Relaxed point defects in ZrGe2O6 (P-31m)

Each is one defect in a periodic cell, named by the atoms that it adds and removes. Nearby atoms may have rearranged, and its site needn't be the most stable one. Unless it was free, the lattice is the bulk crystal's, which may come from another functional.

O in place of one Zr atom (Ge16O49Zr7, charge -6), loosely relaxed in r2SCAN:
72
Lattice="9.7411 0 0 4.8705 8.436 0 2.4353 -4.218 9.1586" pbc="T T T"
Zr 7.316 4.202 0.003
Zr 9.723 8.428 0.004
O 9.783 0.079 0.059
O 9.026 4.262 1.249
O 1.934 -0.02 1.282
O 6.539 0.002 1.271
O 4.056 1.502 1.257
O 8.774 1.662 1.269
O 6.413 2.77 1.254
O 11.337 2.76 1.283
O 4.133 4.178 1.254
O 6.482 5.658 1.274
O 11.295 5.678 1.25
O 13.673 6.792 1.274
O 8.938 6.936 1.27
Ge 2.435 1.373 2.272
Ge 7.323 1.421 2.27
Ge 4.868 2.818 2.298
Ge 9.715 2.799 2.272
Ge 4.853 5.632 2.264
Ge 9.751 5.621 2.307
Ge 7.317 7.036 2.286
Ge 12.203 7.015 2.258
O 5.752 -1.492 3.336
O 10.611 -1.514 3.345
O 8.02 -0.008 3.339
O 5.748 1.503 3.326
O 10.597 1.48 3.334
O 13.031 2.708 3.341
O 5.579 4.22 3.334
O 10.446 4.204 3.332
O 8.173 5.707 3.338
O 3.186 0.001 3.432
O 8.148 2.774 3.407
O 13 5.662 3.397
Zr 9.745 -0.019 4.538
Zr 4.893 0.015 4.574
Zr 7.285 4.216 4.611
Zr 12.166 4.196 4.581
O 4.057 -1.448 5.736
O 13.859 4.224 5.734
O 8.887 -1.51 5.827
O 6.621 -0.007 5.824
O 11.457 0.001 5.818
O 8.92 1.431 5.76
O 4.002 1.507 5.813
O 6.44 2.708 5.795
O 11.289 2.716 5.825
O 9.028 4.219 5.8
O 6.439 5.726 5.798
O 11.316 5.7 5.82
Ge 4.851 -2.804 6.873
Ge 9.751 -2.846 6.884
Ge 7.32 -1.421 6.86
Ge 12.195 -1.411 6.869
Ge 7.33 1.403 6.882
Ge 12.162 1.405 6.857
Ge 9.7 2.794 6.886
Ge 14.612 2.824 6.883
O 3.378 -2.576 7.848
O 8.131 -2.746 7.9
O 5.769 -1.475 7.902
O 10.573 -1.456 7.875
O 8.043 -0.058 7.914
O 12.904 0.045 7.898
O 5.704 1.429 7.863
O 10.614 1.455 7.91
O 8.222 2.586 7.866
O 12.98 2.721 7.901
O 10.497 4.207 7.871
O 15.177 4.199 7.859
Zr 4.866 -0.012 9.154

O in place of one Zr atom (Ge16O49Zr7, charge +3, atomic moments summing to 2.5 μB), loosely relaxed in r2SCAN:
72
Lattice="9.7411 0 0 4.8705 8.436 0 2.4353 -4.218 9.1586" pbc="T T T"
O 9.866 0.039 0.687
O 9.248 1.049 0.962
O 13.676 6.8 1.148
O 1.768 0.028 1.175
O 6.629 0.04 1.209
O 3.997 1.488 1.245
O 11.271 2.736 1.237
O 4.154 4.211 1.231
O 6.435 5.708 1.214
O 11.299 5.71 1.236
O 8.847 6.95 1.228
O 6.467 2.697 1.263
O 9.032 4.187 1.27
Ge 2.435 1.443 2.296
Ge 4.839 2.825 2.276
Ge 4.873 5.602 2.285
Ge 9.73 5.671 2.277
Ge 7.287 7.002 2.283
Ge 12.156 7.029 2.271
Ge 7.144 1.381 2.403
Ge 9.836 2.951 2.421
O 8.087 0.019 3.214
O 8.193 2.669 3.239
O 10.568 -1.467 3.274
O 5.718 -1.427 3.296
O 3.105 -0.001 3.299
O 10.556 1.473 3.258
O 13.005 2.76 3.317
O 5.6 4.213 3.329
O 8.15 5.699 3.331
O 13.036 5.724 3.325
O 5.653 1.523 3.403
O 10.451 4.318 3.415
Zr 4.805 -0.044 4.603
Zr 9.743 -0.005 4.602
Zr 7.289 4.237 4.569
Zr 12.244 4.251 4.607
O 3.992 -1.508 5.812
O 8.89 -1.483 5.815
O 6.587 -0.007 5.781
O 11.453 -0.005 5.807
O 3.996 1.489 5.805
O 8.877 1.49 5.778
O 11.32 2.722 5.789
O 13.919 4.224 5.824
O 11.322 5.722 5.801
O 6.477 2.78 5.893
O 8.961 4.213 5.895
O 6.471 5.661 5.896
Ge 4.911 -2.813 6.845
Ge 7.298 1.368 6.832
Ge 9.775 2.797 6.834
Ge 9.721 -2.789 6.876
Ge 7.302 -1.4 6.855
Ge 12.164 -1.377 6.865
Ge 12.172 1.411 6.857
Ge 14.592 2.78 6.853
O 3.327 -2.708 7.911
O 8.161 -2.727 7.908
O 5.719 -1.486 7.904
O 10.609 -1.501 7.936
O 8.033 0.001 7.896
O 12.89 -0.001 7.905
O 5.719 1.455 7.873
O 10.592 1.474 7.897
O 8.185 2.692 7.902
O 13.036 2.735 7.908
O 10.488 4.21 7.876
O 15.316 4.202 7.921
Zr 4.878 0.03 9.132
Zr 12.142 4.222 9.131
Zr 9.742 -0.008 9.154

O in place of one Zr atom (Ge16O49Zr7, charge +1, atomic moments summing to 2.5 μB), loosely relaxed in r2SCAN:
72
Lattice="9.7411 0 0 4.8705 8.436 0 2.4353 -4.218 9.1586" pbc="T T T"
O 9.829 0.187 0.703
O 9.221 1.207 0.994
O 6.62 0.035 1.217
O 1.798 0.083 1.18
O 4.168 4.163 1.223
O 6.432 5.721 1.183
O 11.248 5.687 1.23
O 13.63 6.758 1.174
O 8.84 6.955 1.216
O 4.036 1.479 1.266
O 6.496 2.685 1.263
O 11.31 2.783 1.299
O 9.013 4.171 1.271
Ge 4.837 5.624 2.225
Ge 7.263 7.033 2.247
Ge 12.184 6.998 2.233
Ge 2.457 1.447 2.304
Ge 4.87 2.826 2.293
Ge 9.714 5.666 2.273
Ge 7.182 1.365 2.407
Ge 9.828 2.931 2.42
O 10.571 -1.475 3.269
O 5.726 -1.436 3.28
O 3.121 -0.006 3.31
O 8.078 -0.002 3.25
O 10.577 1.477 3.289
O 8.2 2.661 3.253
O 13.034 2.75 3.345
O 5.618 4.236 3.298
O 8.134 5.717 3.303
O 5.685 1.524 3.407
O 10.427 4.313 3.418
O 13.018 5.681 3.351
Zr 4.808 -0.06 4.6
Zr 9.768 -0.034 4.59
Zr 7.293 4.281 4.581
Zr 12.215 4.263 4.611
O 4.006 -1.5 5.783
O 8.866 -1.495 5.807
O 6.59 -0.01 5.78
O 11.462 -0.036 5.83
O 4.006 1.485 5.802
O 8.886 1.463 5.779
O 11.322 2.7 5.794
O 8.984 4.183 5.842
O 13.91 4.214 5.811
O 6.433 5.693 5.82
O 11.285 5.699 5.836
O 6.483 2.779 5.876
Ge 7.305 1.367 6.827
Ge 9.768 2.791 6.825
Ge 4.837 -2.826 6.915
Ge 9.728 -2.794 6.858
Ge 7.284 -1.417 6.856
Ge 12.199 -1.429 6.921
Ge 12.178 1.392 6.855
Ge 14.602 2.781 6.855
O 3.337 -2.659 7.904
O 8.165 -2.735 7.905
O 5.745 -1.481 7.919
O 10.589 -1.501 7.923
O 8.037 -0.007 7.891
O 12.895 0.029 7.913
O 5.716 1.442 7.851
O 10.589 1.466 7.897
O 8.184 2.69 7.905
O 13.035 2.743 7.901
O 10.495 4.189 7.881
O 15.297 4.212 7.909
Zr 4.88 0.027 9.139
Zr 9.742 -0.019 9.145
Zr 12.142 4.226 9.133

O in place of one Zr atom (Ge16O49Zr7, charge -1, atomic moments summing to 0.9 μB), loosely relaxed in r2SCAN:
72
Lattice="9.7411 0 0 4.8705 8.436 0 2.4353 -4.218 9.1586" pbc="T T T"
O 14.341 7.974 0.549
O 13.77 6.982 1.098
O 1.85 -0.019 1.242
O 4.026 1.5 1.236
O 8.79 1.61 1.244
O 11.325 2.746 1.233
O 9.023 4.243 1.23
O 6.56 -0.011 1.281
O 6.406 2.759 1.258
O 4.153 4.248 1.273
O 6.448 5.674 1.268
O 11.345 5.724 1.267
O 8.926 6.94 1.253
Ge 2.419 1.377 2.252
Ge 7.314 1.432 2.272
Ge 4.855 2.783 2.303
Ge 9.722 2.79 2.252
Ge 9.723 5.603 2.291
Ge 7.324 7.047 2.261
Ge 4.953 5.54 2.377
Ge 12.067 7.059 2.376
O 10.587 -1.488 3.299
O 8.045 -0.015 3.301
O 5.74 1.474 3.335
O 10.593 1.475 3.314
O 13.012 2.72 3.32
O 10.451 4.201 3.314
O 8.143 5.701 3.327
O 13.061 5.75 3.264
O 5.688 -1.523 3.394
O 3.178 0.001 3.371
O 8.15 2.758 3.375
O 5.582 4.161 3.393
Zr 4.834 0.025 4.606
Zr 9.756 0.022 4.585
Zr 7.347 4.203 4.609
Zr 12.156 4.186 4.595
O 4.022 -1.478 5.803
O 8.884 -1.498 5.804
O 6.593 0.014 5.825
O 11.475 -0.001 5.814
O 4.016 1.508 5.838
O 8.9 1.459 5.776
O 6.448 2.743 5.847
O 11.306 2.723 5.816
O 9.029 4.219 5.839
O 13.841 4.221 5.766
O 6.451 5.702 5.829
O 11.315 5.707 5.806
Ge 7.306 -1.403 6.844
Ge 4.878 -2.816 6.878
Ge 9.732 -2.827 6.874
Ge 12.172 -1.416 6.872
Ge 7.315 1.414 6.889
Ge 12.178 1.401 6.871
Ge 9.729 2.798 6.897
Ge 14.611 2.839 6.898
O 3.331 -2.676 7.908
O 8.128 -2.717 7.9
O 5.729 -1.476 7.908
O 10.579 -1.456 7.877
O 8.027 -0.029 7.905
O 12.907 -0.004 7.911
O 5.716 1.472 7.918
O 10.618 1.456 7.903
O 8.233 2.615 7.9
O 13.004 2.716 7.915
O 10.501 4.214 7.886
O 15.175 4.233 7.9
Zr 9.738 -0.028 9.144
Zr 12.178 4.221 9.141
Zr 4.871 -0.007 9.156

O in place of one Zr atom (Ge16O49Zr7, charge -3, atomic moments summing to 0.9 μB), loosely relaxed in r2SCAN:
72
Lattice="9.7411 0 0 4.8705 8.436 0 2.4353 -4.218 9.1586" pbc="T T T"
O 14.248 7.819 0.552
O 4.053 1.505 1.246
O 9.012 4.266 1.238
O 13.663 6.788 1.242
O 1.885 0.021 1.253
O 6.561 -0.003 1.275
O 8.811 1.648 1.253
O 6.418 2.765 1.253
O 11.342 2.78 1.276
O 4.148 4.207 1.273
O 6.458 5.676 1.263
O 11.309 5.699 1.268
O 8.931 6.953 1.252
Ge 7.308 7.071 2.243
Ge 2.432 1.388 2.26
Ge 7.344 1.431 2.258
Ge 4.874 2.791 2.308
Ge 9.72 2.805 2.263
Ge 4.919 5.564 2.337
Ge 9.717 5.62 2.296
Ge 12.108 7.042 2.337
O 10.585 -1.487 3.301
O 8.05 -0.017 3.309
O 5.759 1.475 3.327
O 10.602 1.49 3.336
O 13.031 2.716 3.339
O 10.434 4.214 3.328
O 8.138 5.723 3.323
O 13.028 5.697 3.32
O 5.71 -1.504 3.375
O 3.188 0.007 3.392
O 8.144 2.77 3.392
O 5.591 4.187 3.372
Zr 4.847 0.026 4.602
Zr 9.772 0.013 4.576
Zr 7.342 4.22 4.624
Zr 12.148 4.206 4.594
O 13.83 4.219 5.747
O 4.038 -1.455 5.783
O 8.881 -1.499 5.802
O 6.601 0.015 5.819
O 11.478 -0.014 5.826
O 8.91 1.441 5.755
O 4.014 1.511 5.83
O 6.438 2.728 5.805
O 11.301 2.717 5.819
O 9.042 4.22 5.812
O 6.439 5.722 5.796
O 11.298 5.707 5.82
Ge 7.305 -1.403 6.845
Ge 4.839 -2.807 6.914
Ge 9.741 -2.831 6.869
Ge 12.196 -1.44 6.905
Ge 7.326 1.423 6.882
Ge 12.176 1.401 6.866
Ge 9.718 2.797 6.894
Ge 14.617 2.846 6.889
O 8.125 -2.72 7.892
O 3.349 -2.637 7.899
O 5.754 -1.457 7.909
O 10.571 -1.451 7.876
O 8.037 -0.036 7.899
O 12.912 0.029 7.91
O 5.714 1.465 7.899
O 10.623 1.455 7.904
O 8.233 2.61 7.865
O 12.997 2.726 7.905
O 10.509 4.211 7.883
O 15.181 4.232 7.861
Zr 7.31 -4.207 9.143
Zr 9.74 -0.016 9.146
Zr 4.862 -0.018 9.15

O in place of one Ge atom (Ge15O49Zr8, charge +2, atomic moments summing to 1.7 μB), loosely relaxed in r2SCAN:
72
Lattice="9.7411 0 0 4.8705 8.436 0 2.4353 -4.218 9.1586" pbc="T T T"
Zr 7.312 4.261 0.006
O 11.415 2.711 1.134
O 8.942 4.352 1.149
O 6.576 -0.064 1.204
O 1.699 0.026 1.249
O 4.181 4.242 1.225
O 6.426 5.762 1.222
O 13.744 6.959 1.244
O 4.012 1.466 1.265
O 6.449 2.714 1.275
O 11.334 5.622 1.292
O 8.872 6.971 1.254
O 8.837 1.578 1.375
Ge 9.713 5.582 2.248
Ge 7.113 1.293 2.287
Ge 2.406 1.414 2.301
O 9.295 2.476 2.332
Ge 4.833 2.832 2.268
Ge 4.882 5.631 2.282
Ge 7.306 7.038 2.289
Ge 12.168 6.984 2.303
O 8.244 2.603 3.228
O 5.702 -1.478 3.299
O 3.135 0.006 3.336
O 8.008 0 3.308
O 12.97 2.79 3.279
O 5.599 4.208 3.327
O 8.17 5.694 3.33
O 13.072 5.72 3.348
O 10.625 -1.523 3.351
O 10.665 1.375 3.418
O 5.665 1.506 3.368
O 10.491 4.317 3.433
Zr 4.837 -0.054 4.6
Zr 9.744 -0.072 4.606
Zr 12.29 4.251 4.65
Zr 7.226 4.393 4.653
O 8.899 1.504 5.739
O 3.99 -1.502 5.845
O 6.592 -0.017 5.783
O 4.038 1.511 5.81
O 6.487 2.765 5.786
O 11.371 2.75 5.801
O 9.039 4.231 5.766
O 11.329 5.703 5.833
O 1.578 -2.694 5.888
O 8.899 -1.518 5.87
O 11.462 -0.009 5.857
O 13.963 4.254 5.862
Ge 7.333 1.391 6.765
Ge 9.785 2.807 6.777
Ge 4.875 -2.811 6.865
Ge 7.309 -1.402 6.881
Ge 12.194 -1.374 6.95
Ge 12.202 1.419 6.862
Ge 14.645 2.825 6.861
Ge 9.745 -2.795 6.977
O 8.205 2.714 7.837
O 5.724 -1.478 7.906
O 8.019 0.028 7.866
O 12.94 0.031 7.917
O 5.797 1.526 7.868
O 10.603 1.505 7.865
O 13.073 2.736 7.916
O 10.44 4.206 7.882
O 15.382 4.223 7.946
O 3.311 -2.734 7.955
O 8.156 -2.724 7.951
O 10.627 -1.495 7.988
Zr 4.948 0.088 9.083
Zr 7.416 4.051 9.078
Zr 12.115 4.203 9.13

O in place of one Ge atom (Ge15O49Zr8, charge -2), loosely relaxed in r2SCAN:
72
Lattice="9.7411 0 0 4.8705 8.436 0 2.4353 -4.218 9.1586" pbc="T T T"
Zr 9.764 0.043 0.036
Zr 9.673 8.418 0.024
Zr 12.132 4.153 0.072
O 8.736 1.253 1.047
O 6.509 -0.071 1.216
O 6.426 2.725 1.183
O 11.469 2.727 1.157
O 4.179 4.207 1.246
O 13.759 6.91 1.231
O 1.754 -0.022 1.252
O 4.031 1.438 1.262
O 6.47 5.696 1.254
O 11.306 5.691 1.276
O 8.896 6.86 1.266
O 8.93 4.195 1.416
Ge 7.318 1.347 2.139
Ge 2.323 1.461 2.299
Ge 4.865 2.78 2.271
Ge 4.883 5.617 2.283
Ge 7.334 7.035 2.309
Ge 12.192 7.013 2.283
O 9.196 3.131 2.423
Ge 9.795 5.614 2.414
O 8.048 2.798 3.183
O 10.635 -1.525 3.34
O 5.74 -1.384 3.336
O 3.21 -0.011 3.318
O 8.025 0.014 3.284
O 5.791 1.498 3.297
O 13.065 2.698 3.337
O 5.594 4.196 3.322
O 13.085 5.734 3.344
O 10.677 1.329 3.447
O 8.171 5.701 3.389
O 10.655 4.511 3.533
Zr 4.867 0.049 4.548
Zr 9.751 0.043 4.513
Zr 12.182 4.187 4.556
Zr 7.225 4.313 4.638
O 4.012 -1.449 5.827
O 6.6 -0.003 5.81
O 3.999 1.509 5.829
O 8.86 1.494 5.795
O 6.448 2.734 5.788
O 8.984 4.225 5.81
O 13.933 4.229 5.845
O 6.438 5.74 5.847
O 8.887 -1.504 5.865
O 11.456 0.001 5.854
O 11.3 2.731 5.854
O 11.326 5.701 5.856
Ge 4.871 -2.795 6.845
Ge 9.709 2.809 6.848
Ge 9.721 -2.818 6.914
Ge 7.301 -1.424 6.86
Ge 12.177 -1.373 6.892
Ge 7.286 1.407 6.85
Ge 12.163 1.416 6.876
Ge 14.611 2.816 6.889
O 8.146 -2.755 7.947
O 3.299 -2.713 7.88
O 5.736 -1.484 7.898
O 10.591 -1.473 7.933
O 8.019 -0.006 7.906
O 12.862 0.024 7.948
O 5.73 1.482 7.884
O 10.575 1.479 7.921
O 8.156 2.696 7.888
O 13.02 2.732 7.921
O 10.415 4.208 7.905
O 15.35 4.203 7.89
Zr 9.665 -0.001 9.124

O in place of one Ge atom (Ge15O49Zr8, charge -4), loosely relaxed in r2SCAN:
72
Lattice="9.7411 0 0 4.8705 8.436 0 2.4353 -4.218 9.1586" pbc="T T T"
Zr 9.739 0.083 0.031
Zr 12.124 4.149 0.034
Zr 7.407 4.2 0.021
O 8.823 1.359 1.145
O 11.482 2.734 1.144
O 8.963 4.371 1.106
O 6.572 -0.065 1.179
O 1.735 0.002 1.226
O 4.032 1.462 1.212
O 6.469 2.709 1.228
O 4.188 4.205 1.218
O 6.478 5.715 1.225
O 11.321 5.706 1.196
O 13.772 6.917 1.201
O 8.909 6.984 1.232
Ge 7.346 1.331 2.152
Ge 2.341 1.467 2.278
Ge 4.877 2.782 2.254
Ge 9.739 5.518 2.258
Ge 4.909 5.615 2.254
Ge 12.185 6.97 2.251
Ge 7.337 7.055 2.276
O 5.667 1.392 3.235
O 10.625 -1.503 3.309
O 5.731 -1.44 3.272
O 8.025 -0.081 3.258
O 3.202 0.012 3.295
O 13.059 2.721 3.309
O 5.622 4.19 3.287
O 13.091 5.691 3.299
O 8.187 5.753 3.316
O 10.699 1.31 3.424
O 10.679 4.48 3.397
O 7.733 2.346 3.635
O 8.888 3.246 3.561
Zr 4.894 -0.018 4.509
Zr 9.731 0.079 4.497
Zr 7.374 4.187 4.529
Zr 12.157 4.198 4.527
O 4.034 -1.478 5.808
O 8.907 -1.505 5.809
O 6.615 0.006 5.792
O 11.466 -0.004 5.811
O 4.02 1.496 5.791
O 8.896 1.491 5.845
O 6.455 2.736 5.846
O 11.314 2.743 5.826
O 13.933 4.216 5.813
O 6.485 5.704 5.81
O 11.347 5.719 5.837
O 9.031 4.259 5.9
Ge 9.763 -2.823 6.833
Ge 12.187 -1.403 6.83
Ge 12.185 1.41 6.831
Ge 4.902 -2.788 6.87
Ge 7.348 -1.396 6.851
Ge 7.309 1.406 6.885
Ge 9.735 2.819 6.875
Ge 14.631 2.807 6.861
O 3.321 -2.689 7.907
O 8.191 -2.738 7.904
O 5.767 -1.478 7.885
O 10.618 -1.498 7.88
O 8.038 -0.002 7.893
O 12.903 0.007 7.866
O 5.731 1.474 7.891
O 10.62 1.503 7.885
O 8.175 2.723 7.918
O 13.042 2.731 7.884
O 10.472 4.224 7.92
O 15.345 4.217 7.893
Zr 12.159 4.216 9.157

O in place of one Ge atom (Ge15O49Zr8, charge -6), relaxed in r2SCAN:
72
Lattice="9.7411 0 0 4.8705 8.436 0 2.4353 -4.218 9.1586" pbc="T T T"
Zr 9.698 0.097 0.073
Zr 11.837 4.196 0.065
Zr 9.778 8.398 0.068
Zr 7.601 4.154 0.237
O 9.644 4.428 0.525
O 11.481 2.666 1.15
O 4.03 1.415 1.242
O 8.776 1.389 1.172
O 6.412 2.646 1.225
O 6.443 5.764 1.235
O 1.707 -0.007 1.267
O 6.559 -0.025 1.282
O 4.119 4.214 1.254
O 11.36 5.753 1.345
O 8.886 6.897 1.278
O 13.748 6.952 1.26
Ge 4.842 2.788 2.248
O 8.12 4.137 2.203
Ge 9.615 5.295 2.169
Ge 7.375 1.435 2.329
Ge 2.329 1.454 2.314
Ge 4.878 5.609 2.263
Ge 12.164 7.008 2.349
Ge 7.313 7.053 2.349
O 10.575 -1.486 3.341
O 8.037 -0.069 3.32
O 3.18 0.065 3.309
O 5.66 1.44 3.302
O 13.021 2.75 3.319
O 5.596 4.184 3.316
O 5.796 -1.397 3.417
O 10.664 1.365 3.446
O 10.523 4.375 3.435
O 13.076 5.683 3.37
O 8.249 5.977 3.53
O 8.017 2.346 3.746
Zr 7.493 4.132 4.301
Zr 4.89 -0.064 4.529
Zr 9.686 0.141 4.539
Zr 12.101 4.212 4.538
O 3.999 1.543 5.75
O 4.058 -1.564 5.792
O 11.443 -0.03 5.759
O 11.295 2.729 5.845
O 13.879 4.21 5.841
O 6.445 5.641 5.778
O 8.878 -1.491 5.866
O 6.596 -0.003 5.873
O 6.472 2.717 5.876
O 9.054 4.184 5.855
O 11.364 5.691 5.89
O 8.9 1.439 5.966
Ge 12.17 -1.473 6.737
Ge 9.75 -2.827 6.838
Ge 12.175 1.387 6.802
Ge 14.637 2.794 6.844
Ge 4.903 -2.826 6.891
Ge 9.724 2.791 6.944
Ge 7.328 -1.387 6.962
Ge 7.287 1.39 6.975
O 13.027 -0.062 7.585
O 8.182 -2.776 7.945
O 3.296 -2.745 7.882
O 5.721 -1.502 7.935
O 10.648 -1.508 7.883
O 5.683 1.466 7.944
O 10.639 1.466 7.912
O 13.043 2.678 7.915
O 15.316 4.209 7.917
O 8.052 -0.015 7.995
O 8.157 2.737 7.972
O 10.474 4.196 7.955

O in place of one Ge atom (Ge15O49Zr8, charge +1, atomic moments summing to 0.8 μB), loosely relaxed in r2SCAN:
72
Lattice="9.7411 0 0 4.8705 8.436 0 2.4353 -4.218 9.1586" pbc="T T T"
Zr 2.445 4.217 0.013
O 8.928 4.365 1.127
O 6.581 -0.039 1.201
O 4.2 4.247 1.239
O 11.331 5.725 1.213
O 6.442 5.775 1.223
O 13.768 6.981 1.247
O 1.71 0.048 1.252
O 4.027 1.482 1.267
O 6.456 2.723 1.282
O 11.439 2.842 1.276
O 8.887 6.97 1.255
O 8.836 1.59 1.377
Ge 9.756 5.56 2.236
Ge 7.124 1.3 2.291
Ge 2.393 1.484 2.29
O 9.281 2.499 2.316
Ge 4.849 2.836 2.29
Ge 4.897 5.641 2.282
Ge 12.178 6.994 2.279
Ge 7.328 7.056 2.288
O 8.244 2.61 3.221
O 5.72 -1.488 3.303
O 3.144 0.028 3.322
O 8.018 0 3.303
O 5.627 4.222 3.328
O 10.593 4.279 3.31
O 8.196 5.691 3.323
O 13.081 5.727 3.333
O 10.644 -1.516 3.352
O 10.686 1.358 3.449
O 5.69 1.5 3.377
O 13.061 2.743 3.36
Zr 4.827 -0.054 4.593
Zr 9.738 -0.071 4.606
Zr 12.244 4.225 4.595
Zr 7.243 4.392 4.651
O 3.98 -1.51 5.838
O 6.581 -0.024 5.779
O 4.034 1.485 5.824
O 8.874 1.49 5.754
O 11.354 2.736 5.801
O 6.482 2.763 5.793
O 9.027 4.217 5.779
O 11.318 5.692 5.826
O 1.568 -2.697 5.873
O 8.888 -1.523 5.865
O 11.453 -0.015 5.856
O 13.945 4.234 5.855
Ge 7.296 1.383 6.79
Ge 9.77 2.795 6.779
Ge 4.868 -2.818 6.863
Ge 7.294 -1.413 6.872
Ge 12.18 -1.382 6.947
Ge 12.197 1.415 6.865
Ge 14.635 2.811 6.875
Ge 9.728 -2.817 6.957
O 3.294 -2.744 7.933
O 8.147 -2.73 7.946
O 5.721 -1.496 7.899
O 8.008 0.014 7.866
O 12.912 0.02 7.919
O 5.77 1.504 7.886
O 10.591 1.494 7.864
O 8.196 2.704 7.851
O 13.046 2.747 7.905
O 10.429 4.195 7.885
O 15.378 4.221 7.945
O 10.606 -1.504 7.974
Zr 7.429 4.07 9.077
Zr 12.11 4.208 9.138
Zr 9.725 0.037 9.156

O in place of one Ge atom (Ge15O49Zr8, charge -1, atomic moments summing to 0.9 μB), loosely relaxed in r2SCAN:
72
Lattice="9.7411 0 0 4.8705 8.436 0 2.4353 -4.218 9.1586" pbc="T T T"
Zr 0.026 0.024 0.023
Zr 9.674 8.428 0.014
Zr 12.145 4.155 0.064
O 8.761 1.31 1.083
O 6.527 -0.07 1.218
O 1.747 -0.018 1.242
O 6.453 2.726 1.214
O 11.483 2.731 1.157
O 4.196 4.205 1.245
O 13.761 6.915 1.24
O 4.043 1.441 1.274
O 6.47 5.696 1.253
O 11.306 5.687 1.288
O 8.895 6.858 1.259
O 8.965 4.169 1.403
Ge 7.311 1.338 2.159
Ge 2.334 1.46 2.293
Ge 4.873 2.783 2.282
O 9.271 3.087 2.335
Ge 4.883 5.612 2.29
Ge 7.325 7.038 2.301
Ge 12.197 7.012 2.289
Ge 9.793 5.646 2.407
O 8.169 2.811 3.19
O 10.629 -1.528 3.342
O 3.21 -0.012 3.309
O 8.028 0.012 3.292
O 5.812 1.506 3.314
O 13.065 2.707 3.345
O 5.605 4.195 3.329
O 13.062 5.705 3.343
O 5.754 -1.416 3.36
O 10.682 1.337 3.437
O 8.17 5.702 3.37
O 10.541 4.411 3.507
Zr 9.766 0.053 4.519
Zr 4.845 0.048 4.567
Zr 12.189 4.172 4.572
Zr 7.223 4.343 4.655
O 4.003 -1.457 5.829
O 6.589 0.002 5.8
O 3.998 1.51 5.833
O 8.854 1.5 5.796
O 6.444 2.752 5.788
O 8.975 4.225 5.823
O 13.91 4.229 5.845
O 11.313 5.683 5.83
O 11.3 -2.689 5.854
O 8.878 -1.502 5.855
O 11.46 0.004 5.859
O 11.299 2.732 5.853
Ge 7.287 -1.424 6.834
Ge 7.276 1.416 6.836
Ge 4.862 -2.8 6.851
Ge 9.709 -2.807 6.914
Ge 12.171 -1.368 6.908
Ge 12.163 1.415 6.886
Ge 9.707 2.809 6.851
Ge 14.607 2.82 6.893
O 3.289 -2.716 7.891
O 8.135 -2.744 7.94
O 5.734 -1.488 7.884
O 10.58 -1.464 7.937
O 7.998 -0.006 7.893
O 5.732 1.491 7.884
O 10.572 1.477 7.923
O 8.152 2.698 7.896
O 13.02 2.735 7.924
O 10.417 4.208 7.905
O 15.343 4.218 7.898
O 12.864 0.025 7.955
Zr 9.614 0.007 9.094

O in place of one Ge atom (Ge15O49Zr8, charge -3, atomic moments summing to 0.9 μB), loosely relaxed in r2SCAN:
72
Lattice="9.7411 0 0 4.8705 8.436 0 2.4353 -4.218 9.1586" pbc="T T T"
Zr 9.745 0.073 0.033
Zr 12.141 4.141 0.039
Zr 7.402 4.203 0.027
O 8.817 1.346 1.146
O 11.488 2.729 1.144
O 6.559 -0.098 1.165
O 1.738 0.003 1.234
O 4.045 1.456 1.223
O 6.484 2.706 1.243
O 4.202 4.198 1.227
O 8.94 4.358 1.177
O 6.479 5.716 1.229
O 11.331 5.693 1.21
O 13.775 6.917 1.211
O 8.909 6.974 1.239
Ge 7.322 1.281 2.119
Ge 2.335 1.468 2.291
Ge 4.881 2.775 2.263
Ge 9.764 5.547 2.273
Ge 4.912 5.611 2.253
Ge 12.195 6.964 2.261
Ge 7.341 7.054 2.275
O 5.716 1.405 3.247
O 0.894 -1.514 3.316
O 5.737 -1.438 3.28
O 8.023 -0.055 3.267
O 3.201 0.01 3.302
O 13.07 2.713 3.319
O 8.863 3.255 3.332
O 5.633 4.192 3.302
O 13.101 5.695 3.31
O 8.187 5.75 3.336
O 10.684 1.325 3.44
O 10.679 4.47 3.413
O 7.771 2.467 3.561
Zr 4.886 -0.01 4.522
Zr 9.759 0.042 4.509
Zr 12.168 4.195 4.535
Zr 7.313 4.294 4.596
O 4.024 -1.485 5.804
O 8.903 -1.509 5.825
O 6.608 0.008 5.792
O 11.474 -0.008 5.823
O 4.024 1.494 5.796
O 8.883 1.494 5.803
O 6.46 2.749 5.824
O 11.315 2.735 5.826
O 9.028 4.23 5.833
O 13.936 4.22 5.823
O 6.466 5.714 5.818
O 11.347 5.716 5.833
Ge 4.901 -2.797 6.847
Ge 12.191 1.413 6.84
Ge 9.739 -2.822 6.868
Ge 7.337 -1.394 6.856
Ge 12.192 -1.392 6.858
Ge 7.308 1.406 6.874
Ge 9.733 2.801 6.861
Ge 14.633 2.808 6.866
O 3.32 -2.714 7.881
O 8.176 -2.734 7.923
O 5.757 -1.487 7.88
O 10.621 -1.503 7.894
O 8.043 0.003 7.891
O 12.902 0.009 7.888
O 5.738 1.481 7.886
O 10.614 1.492 7.885
O 8.177 2.723 7.897
O 13.041 2.732 7.888
O 10.452 4.215 7.896
O 15.35 4.218 7.894
Zr 12.131 4.212 9.149
